Relaxed surfaces of O5Ni4Li2 (P-3m1)

Miller indices refer to the conventional cell with roughly a = 3.0 Å, c = 12.4 Å. A slab's termination, or an adsorbate's site, needn't be the most stable one. Unless it was free, the lattice is the bulk crystal's, which may come from another functional.

A (0001) slab (4 Li, 8 Ni and 10 O atoms), relaxed in r2SCAN+rVV10+U with the first 12 atoms held:
22
Lattice="3.0018 0 0 -1.5009 2.5996 0 0 0 37.0451" pbc="T T F"
O 0 0 12.42
Ni 1.501 0.867 13.602
O 0 1.733 14.785
Ni 0 0 15.974
O 1.501 0.867 17.174
Li 0 1.733 17.81
Li 1.501 0.867 19.235
O 0 1.733 19.871
Ni 0 0 21.071
O 1.501 0.867 22.26
Ni 0 1.733 23.443
O 0 0 24.625
Li 1.501 0.867 7.027
O 0 1.733 7.662
Ni 0 0 8.862
O 1.501 0.867 10.054
Ni 0 1.733 11.236
Ni 1.501 0.867 25.809
O 0 1.733 26.992
Ni 0 0 28.184
O 1.501 0.867 29.383
Li 0 1.733 30.018
